Relaxed structures from a DFT study of HfCp2 adsorbed on Si-terminated HfSi(210) (axes b < c < a)

They can include metastable forms and reference structures, such as a clean host or a free molecule. Learned potentials proposed many of the starting structures, and made any amorphous part.

A slab (10 C, 10 H, 49 Hf and 48 Si atoms), relaxed in rev-vdW-DF2 with the first 40 atoms held:
117
Lattice="14.6273 0 0 -0.3528 14.6231 0 0 0 25" pbc="T T F"
Si 0.354 1.42 6
Si 6.852 2.216 6
Si 11.236 5.076 6
Si 3.107 5.872 6
Si 7.491 8.732 6
Si 13.99 9.527 6
Si 3.746 12.387 6
Si 10.244 13.183 6
Hf 12.425 0.544 6.156
Hf 2.293 3.295 6.156
Hf 8.68 4.2 6.156
Hf 13.176 6.951 6.156
Hf 4.935 7.856 6.156
Hf 9.431 10.607 6.156
Hf 1.19 11.512 6.156
Hf 5.686 14.262 6.156
Hf 9.094 0.878 6.669
Hf 13.59 3.629 6.669
Hf 5.349 4.534 6.669
Hf 9.845 7.285 6.669
Hf 1.604 8.19 6.669
Hf 6.1 10.94 6.669
Hf 12.486 11.846 6.669
Hf 2.355 14.596 6.669
Si 4.535 1.957 6.825
Si 11.034 2.753 6.825
Si 0.79 5.613 6.825
Si 7.289 6.409 6.825
Si 11.673 9.269 6.825
Si 3.543 10.065 6.825
Si 7.928 12.925 6.825
Si -0.201 13.721 6.825
Si 4.901 0.217 8.543
Si 9.285 3.077 8.543
Si 1.156 3.873 8.543
Si 5.54 6.732 8.543
Si 12.038 7.528 8.543
Si 1.795 10.388 8.543
Si 8.293 11.184 8.543
Si 12.677 14.044 8.543
Hf 7.483 8.599 8.749
Hf 0.349 1.285 8.759
Hf 6.714 2.21 8.761
Hf 11.23 4.939 8.766
Hf 2.972 5.862 8.751
Hf 13.852 9.528 8.767
Hf 3.735 12.255 8.757
Hf 10.115 13.174 8.764
Hf 11.657 1.622 9.25
Hf 3.388 2.552 9.242
Hf 7.91 5.28 9.247
Hf 4.17 8.935 9.218
Hf 10.523 9.87 9.202
Hf 6.78 13.527 9.242
Hf 14.283 6.211 9.277
Si 9.758 7.242 9.344
Si 1.573 8.107 9.349
Si 6.012 10.909 9.339
Hf 0.419 12.591 9.26
Si 9.056 0.795 9.354
Si 13.505 3.591 9.355
Si 5.306 4.452 9.352
Si 12.453 11.757 9.39
Si 2.267 14.557 9.352
Hf 4.805 0.221 11.188
Hf 9.284 2.983 11.191
Hf 1.064 3.875 11.187
Hf 5.548 6.65 11.179
Hf 11.937 7.529 11.198
Si -0.126 8.352 11.236
Hf 1.77 10.288 11.217
Hf 8.199 11.206 11.17
Hf 12.68 13.958 11.198
Si 3.634 4.743 11.35
Si 6.351 9.25 11.341
Si 7.374 1.081 11.368
Si 13.827 1.921 11.361
Si 10.082 5.573 11.37
Si 10.785 12.054 11.363
Si 2.582 12.885 11.364
Hf 1.487 0.595 11.624
Hf 5.996 3.337 11.626
Hf 12.353 4.228 11.623
Hf 2.258 7.001 11.649
Hf 8.608 7.895 11.603
Hf 4.885 11.576 11.607
Hf 9.388 14.304 11.627
Hf 13.176 10.601 11.713
Si 10.466 9.741 11.93
Si 4.043 8.992 11.963
Si 11.501 1.638 12.07
Si 3.403 2.412 12.056
Si 7.755 5.296 12.062
Si 0.26 12.631 12.074
Si 6.798 13.382 12.063
Si 14.263 6.042 12.175
H 3.243 6.712 13.556
H 11.473 7.915 13.689
H 12.295 10.502 13.743
Hf 0.12 8.084 14.019
C 2.381 7.08 14.174
C 12.24 8.338 14.345
C 12.775 9.66 14.284
H 3.08 9.177 14.605
H 1.339 5.16 14.703
C 1.558 6.195 14.95
C 2.475 8.324 14.898
C 12.744 7.71 15.507
C 13.575 9.858 15.451
H 14.092 10.78 15.707
H 12.511 6.7 15.833
C 1.136 6.891 16.094
C 1.704 8.2 16.063
C 13.506 8.68 16.22
H 1.569 8.977 16.81
H 0.489 6.491 16.87
H 13.971 8.529 17.188

A slab (10 C, 10 H, 49 Hf and 48 Si atoms, net moment 0.6 μB), relaxed in rev-vdW-DF2 with the first 40 atoms held:
117
Lattice="14.6273 0 0 -0.3528 14.6231 0 0 0 25" pbc="T T F"
Si 0.354 1.42 6
Si 6.852 2.216 6
Si 11.236 5.076 6
Si 3.107 5.872 6
Si 7.491 8.732 6
Si 13.99 9.527 6
Si 3.746 12.387 6
Si 10.244 13.183 6
Hf 12.425 0.544 6.156
Hf 2.293 3.295 6.156
Hf 8.68 4.2 6.156
Hf 13.176 6.951 6.156
Hf 4.935 7.856 6.156
Hf 9.431 10.607 6.156
Hf 1.19 11.512 6.156
Hf 5.686 14.262 6.156
Hf 9.094 0.878 6.669
Hf 13.59 3.629 6.669
Hf 5.349 4.534 6.669
Hf 9.845 7.285 6.669
Hf 1.604 8.19 6.669
Hf 6.1 10.94 6.669
Hf 12.486 11.846 6.669
Hf 2.355 14.596 6.669
Si 4.535 1.957 6.825
Si 11.034 2.753 6.825
Si 0.79 5.613 6.825
Si 7.289 6.409 6.825
Si 11.673 9.269 6.825
Si 3.543 10.065 6.825
Si 7.928 12.925 6.825
Si -0.201 13.721 6.825
Si 4.901 0.217 8.543
Si 9.285 3.077 8.543
Si 1.156 3.873 8.543
Si 5.54 6.732 8.543
Si 12.038 7.528 8.543
Si 1.795 10.388 8.543
Si 8.293 11.184 8.543
Si 12.677 14.044 8.543
Hf 0.35 1.284 8.759
Hf 6.715 2.209 8.759
Hf 11.235 4.936 8.758
Hf 2.969 5.869 8.756
Hf 7.488 8.594 8.762
Hf 13.852 9.527 8.752
Hf 3.743 12.253 8.76
Hf 10.108 13.177 8.758
Hf 11.655 1.622 9.238
Hf 3.396 2.547 9.235
Hf 7.915 5.278 9.249
Hf 4.166 8.934 9.249
Hf 10.528 9.865 9.246
Hf 0.423 12.59 9.246
Hf 6.782 13.52 9.245
Hf 14.275 6.211 9.259
Si 12.444 11.763 9.349
Si 9.053 0.794 9.35
Si 13.51 3.584 9.368
Si 5.31 4.45 9.35
Si 9.764 7.242 9.351
Si 1.566 8.11 9.359
Si 6.017 10.898 9.352
Si 2.272 14.556 9.355
Hf 4.816 0.216 11.183
Hf 9.294 2.981 11.184
Hf 1.049 3.87 11.222
Hf 5.55 6.637 11.185
Hf 11.937 7.568 11.173
Hf 1.814 10.314 11.188
Hf 8.199 11.185 11.189
Hf 12.68 13.948 11.185
Si 3.632 4.726 11.31
Si 10.104 5.571 11.338
Si -0.102 8.456 11.314
Si 7.382 1.08 11.366
Si 13.825 1.904 11.352
Si 6.339 9.226 11.368
Si 10.765 12.048 11.362
Si 2.599 12.896 11.367
Hf 1.495 0.602 11.631
Hf 6.008 3.335 11.62
Hf 8.632 7.904 11.625
Hf 13.131 10.667 11.626
Hf 4.885 11.561 11.624
Hf 9.386 14.297 11.62
Hf 12.418 4.258 11.7
Hf 2.249 6.971 11.661
Si 11.506 1.61 12.03
Si 3.429 2.396 12.032
Si 14.275 6.161 11.988
Si 7.776 5.296 12.066
Si 4.015 8.954 12.056
Si 10.542 9.724 12.066
Si 0.277 12.614 12.066
Si 6.803 13.37 12.059
H 11.398 4.025 13.581
H 3.079 6.665 13.692
C 12.236 4.369 14.245
H 3.061 4.062 14.334
Hf 0.015 5.124 14.365
C 2.344 6.185 14.373
H 11.722 6.539 14.515
C 2.485 4.841 14.826
H 13.056 2.388 14.915
C 12.218 5.649 14.893
C 12.919 3.449 15.115
C 1.548 6.898 15.321
H 1.29 7.953 15.265
C 1.789 4.726 16.053
C 12.917 5.526 16.111
C 13.333 4.163 16.256
C 1.23 6 16.367
H 1.732 3.829 16.665
H 13.058 6.321 16.837
H 13.881 3.752 17.1
H 0.669 6.245 17.263

A slab (10 C, 10 H, 49 Hf and 48 Si atoms), relaxed in rev-vdW-DF2 with the first 40 atoms held:
117
Lattice="14.6273 0 0 -0.3528 14.6231 0 0 0 25" pbc="T T F"
Si 0.354 1.42 6
Si 6.852 2.216 6
Si 11.236 5.076 6
Si 3.107 5.872 6
Si 7.491 8.732 6
Si 13.99 9.527 6
Si 3.746 12.387 6
Si 10.244 13.183 6
Hf 12.425 0.544 6.156
Hf 2.293 3.295 6.156
Hf 8.68 4.2 6.156
Hf 13.176 6.951 6.156
Hf 4.935 7.856 6.156
Hf 9.431 10.607 6.156
Hf 1.19 11.512 6.156
Hf 5.686 14.262 6.156
Hf 9.094 0.878 6.669
Hf 13.59 3.629 6.669
Hf 5.349 4.534 6.669
Hf 9.845 7.285 6.669
Hf 1.604 8.19 6.669
Hf 6.1 10.94 6.669
Hf 12.486 11.846 6.669
Hf 2.355 14.596 6.669
Si 4.535 1.957 6.825
Si 11.034 2.753 6.825
Si 0.79 5.613 6.825
Si 7.289 6.409 6.825
Si 11.673 9.269 6.825
Si 3.543 10.065 6.825
Si 7.928 12.925 6.825
Si -0.201 13.721 6.825
Si 4.901 0.217 8.543
Si 9.285 3.077 8.543
Si 1.156 3.873 8.543
Si 5.54 6.732 8.543
Si 12.038 7.528 8.543
Si 1.795 10.388 8.543
Si 8.293 11.184 8.543
Si 12.677 14.044 8.543
Hf 0.35 1.287 8.76
Hf 6.715 2.213 8.758
Hf 11.228 4.932 8.788
Hf 2.969 5.866 8.757
Hf 7.483 8.597 8.753
Hf 13.858 9.511 8.759
Hf 3.747 12.248 8.763
Hf 10.111 13.173 8.752
Hf 11.665 1.618 9.217
Hf 3.388 2.551 9.248
Hf 4.169 8.934 9.244
Hf 10.525 9.868 9.211
Hf 0.428 12.587 9.243
Hf 6.787 13.519 9.245
Si 9.059 0.794 9.347
Si 5.305 4.453 9.345
Hf 7.913 5.291 9.271
Hf 14.277 6.209 9.256
Si 12.457 11.755 9.337
Si 13.503 3.597 9.381
Si 9.759 7.247 9.357
Si 1.567 8.105 9.353
Si 6.022 10.896 9.355
Si 2.274 14.553 9.352
Hf 4.806 0.21 11.188
Hf 1.072 3.87 11.194
Hf 5.512 6.657 11.18
Hf 11.947 7.5 11.192
Hf 1.801 10.292 11.188
Hf 8.211 11.188 11.182
Hf 12.707 13.941 11.171
Si 7.374 1.061 11.332
Hf 9.298 2.966 11.261
Si 10.081 5.549 11.293
Si 10.791 12.049 11.335
Si 13.855 1.919 11.353
Si 3.629 4.727 11.356
Si -0.112 8.379 11.373
Si 6.364 9.224 11.375
Si 2.602 12.877 11.367
Hf 1.502 0.583 11.628
Hf 5.962 3.301 11.595
Hf 2.254 6.987 11.624
Hf 13.152 10.647 11.609
Hf 4.893 11.558 11.629
Hf 9.393 14.275 11.597
Hf 12.354 4.239 11.696
Hf 8.652 7.87 11.68
Si 10.578 9.743 11.948
Si 11.569 1.565 11.971
Si 3.408 2.393 12.072
Si 7.673 5.299 12.086
Si 14.307 6.042 12.066
Si 4.021 8.951 12.058
Si 0.285 12.601 12.065
Si 6.81 13.367 12.064
H 9.266 2.03 13.271
H 8.904 8.683 13.699
C 9.302 2.823 14.05
H 11.479 7.919 14.025
Hf 9.529 5.281 14.053
C 9.241 7.767 14.243
H 7.125 3.132 14.506
H 11.489 2.815 14.579
C 10.618 7.536 14.569
C 10.473 3.114 14.827
C 8.167 3.261 14.79
C 8.448 7.177 15.29
H 7.364 7.231 15.361
C 10.666 6.798 15.768
C 10.046 3.745 16.016
C 8.624 3.835 15.99
C 9.335 6.634 16.241
H 11.574 6.457 16.26
H 10.693 4.093 16.817
H 7.989 4.257 16.764
H 9.054 6.155 17.173

A slab (10 C, 10 H, 49 Hf and 48 Si atoms), relaxed in rev-vdW-DF2 with the first 40 atoms held:
117
Lattice="14.6273 0 0 -0.3528 14.6231 0 0 0 25" pbc="T T F"
Si 0.354 1.42 6
Si 6.852 2.216 6
Si 11.236 5.076 6
Si 3.107 5.872 6
Si 7.491 8.732 6
Si 13.99 9.527 6
Si 3.746 12.387 6
Si 10.244 13.183 6
Hf 12.425 0.544 6.156
Hf 2.293 3.295 6.156
Hf 8.68 4.2 6.156
Hf 13.176 6.951 6.156
Hf 4.935 7.856 6.156
Hf 9.431 10.607 6.156
Hf 1.19 11.512 6.156
Hf 5.686 14.262 6.156
Hf 9.094 0.878 6.669
Hf 13.59 3.629 6.669
Hf 5.349 4.534 6.669
Hf 9.845 7.285 6.669
Hf 1.604 8.19 6.669
Hf 6.1 10.94 6.669
Hf 12.486 11.846 6.669
Hf 2.355 14.596 6.669
Si 4.535 1.957 6.825
Si 11.034 2.753 6.825
Si 0.79 5.613 6.825
Si 7.289 6.409 6.825
Si 11.673 9.269 6.825
Si 3.543 10.065 6.825
Si 7.928 12.925 6.825
Si -0.201 13.721 6.825
Si 4.901 0.217 8.543
Si 9.285 3.077 8.543
Si 1.156 3.873 8.543
Si 5.54 6.732 8.543
Si 12.038 7.528 8.543
Si 1.795 10.388 8.543
Si 8.293 11.184 8.543
Si 12.677 14.044 8.543
Hf 0.351 1.281 8.757
Hf 6.713 2.213 8.763
Hf 11.236 4.938 8.758
Hf 2.973 5.86 8.753
Hf 7.484 8.598 8.752
Hf 13.846 9.516 8.789
Hf 3.733 12.255 8.759
Hf 10.112 13.176 8.76
Hf 11.655 1.62 9.248
Hf 3.39 2.556 9.244
Hf 7.91 5.283 9.245
Hf 4.171 8.932 9.211
Hf 10.522 9.873 9.217
Hf 6.779 13.526 9.243
Si 13.51 3.583 9.345
Hf 14.285 6.211 9.271
Si 9.762 7.247 9.347
Si 6.01 10.909 9.337
Hf 0.421 12.594 9.256
Si 9.052 0.796 9.352
Si 5.307 4.455 9.355
Si 1.569 8.103 9.357
Si 12.457 11.757 9.38
Si 2.271 14.557 9.353
Hf 4.805 0.22 11.188
Hf 9.28 2.982 11.188
Hf 1.082 3.842 11.18
Hf 5.546 6.651 11.182
Hf 1.769 10.297 11.192
Hf 8.19 11.211 11.171
Hf 12.677 13.96 11.194
Si 10.07 5.57 11.333
Hf 11.928 7.538 11.261
Si -0.136 8.384 11.295
Si 6.344 9.251 11.335
Si 7.369 1.084 11.367
Si 13.825 1.914 11.356
Si 3.628 4.756 11.375
Si 10.771 12.07 11.353
Si 2.585 12.886 11.373
Hf 1.49 0.594 11.624
Hf 5.996 3.343 11.629
Hf 12.343 4.212 11.595
Hf 8.604 7.907 11.597
Hf 4.886 11.578 11.609
Hf 9.38 14.31 11.628
Hf 2.219 7.011 11.679
Hf 13.127 10.626 11.696
Si 4.044 8.983 11.948
Si 10.473 9.775 11.972
Si 11.496 1.637 12.072
Si 3.411 2.408 12.059
Si 7.758 5.303 12.064
Si 14.299 5.969 12.084
Si 0.255 12.621 12.066
Si 6.796 13.384 12.065
H 11 7.493 13.274
H 3.034 7.272 13.694
H 2.21 9.824 14.043
C 11.792 7.545 14.052
Hf 14.246 7.817 14.055
C 2.109 7.581 14.241
H 12.142 5.374 14.51
C 1.849 8.95 14.581
H 11.744 9.731 14.578
C 12.251 6.418 14.793
C 12.062 8.722 14.828
H 1.619 5.682 15.342
C 1.54 6.765 15.281
C 1.113 8.97 15.782
C 12.816 6.888 15.993
C 12.7 8.307 16.018
C 0.979 7.63 16.241
H 0.754 9.865 16.284
H 13.247 6.261 16.769
H 13.035 8.961 16.818
H 0.508 7.33 17.172

A slab (48 Hf and 48 Si atoms), relaxed in rev-vdW-DF2 with the first 40 atoms held:
96
Lattice="14.6273 0 0 -0.3528 14.6231 0 0 0 20" pbc="T T F"
Si 0.354 1.42 6
Si 6.852 2.216 6
Si 11.236 5.076 6
Si 3.107 5.872 6
Si 7.491 8.732 6
Si 13.99 9.527 6
Si 3.746 12.387 6
Si 10.244 13.183 6
Hf 12.425 0.544 6.156
Hf 2.293 3.295 6.156
Hf 8.68 4.2 6.156
Hf 13.176 6.951 6.156
Hf 4.935 7.856 6.156
Hf 9.431 10.607 6.156
Hf 1.19 11.512 6.156
Hf 5.686 14.262 6.156
Hf 9.094 0.878 6.669
Hf 13.59 3.629 6.669
Hf 5.349 4.534 6.669
Hf 9.845 7.285 6.669
Hf 1.604 8.19 6.669
Hf 6.1 10.94 6.669
Hf 12.486 11.846 6.669
Hf 2.355 14.596 6.669
Si 4.535 1.957 6.825
Si 11.034 2.753 6.825
Si 0.79 5.613 6.825
Si 7.289 6.409 6.825
Si 11.673 9.269 6.825
Si 3.543 10.065 6.825
Si 7.928 12.925 6.825
Si -0.201 13.721 6.825
Si 4.901 0.217 8.543
Si 9.285 3.077 8.543
Si 1.156 3.873 8.543
Si 5.54 6.732 8.543
Si 12.038 7.528 8.543
Si 1.795 10.388 8.543
Si 8.293 11.184 8.543
Si 12.677 14.044 8.543
Hf 0.351 1.284 8.762
Hf 6.716 2.21 8.761
Hf 11.233 4.94 8.761
Hf 2.971 5.866 8.761
Hf 7.489 8.595 8.761
Hf 13.853 9.521 8.761
Hf 3.744 12.251 8.762
Hf 10.108 13.177 8.761
Hf 11.657 1.623 9.245
Hf 3.39 2.552 9.245
Hf 7.912 5.279 9.245
Hf 14.273 6.209 9.245
Hf 4.166 8.934 9.245
Hf 10.528 9.864 9.245
Hf 0.421 12.591 9.246
Hf 6.782 13.52 9.245
Si 9.054 0.795 9.353
Si 13.508 3.588 9.353
Si 5.309 4.451 9.354
Si 9.763 7.243 9.354
Si 1.564 8.107 9.354
Si 6.018 10.898 9.354
Si 12.446 11.763 9.354
Si 2.273 14.554 9.353
Hf 4.813 0.221 11.186
Hf 9.291 2.988 11.187
Hf 1.068 3.877 11.186
Hf 5.546 6.644 11.187
Hf 11.949 7.532 11.187
Hf 1.801 10.3 11.186
Hf 8.204 11.188 11.186
Hf 12.683 13.956 11.187
Si 7.382 1.078 11.366
Si 13.833 1.921 11.366
Si 3.637 4.734 11.365
Si 10.087 5.577 11.366
Si -0.108 8.389 11.365
Si 6.341 9.233 11.366
Si 10.774 12.045 11.365
Si 2.597 12.889 11.367
Hf 1.495 0.596 11.627
Hf 6.003 3.335 11.627
Hf 12.376 4.251 11.626
Hf 2.257 6.99 11.626
Hf 8.63 7.909 11.626
Hf 13.14 10.647 11.627
Hf 4.886 11.565 11.627
Hf 9.395 14.302 11.626
Si 11.509 1.643 12.057
Si 3.415 2.405 12.058
Si 7.764 5.3 12.058
Si 14.296 6.061 12.058
Si 4.017 8.955 12.058
Si 10.552 9.717 12.058
Si 0.273 12.611 12.058
Si 6.807 13.374 12.058
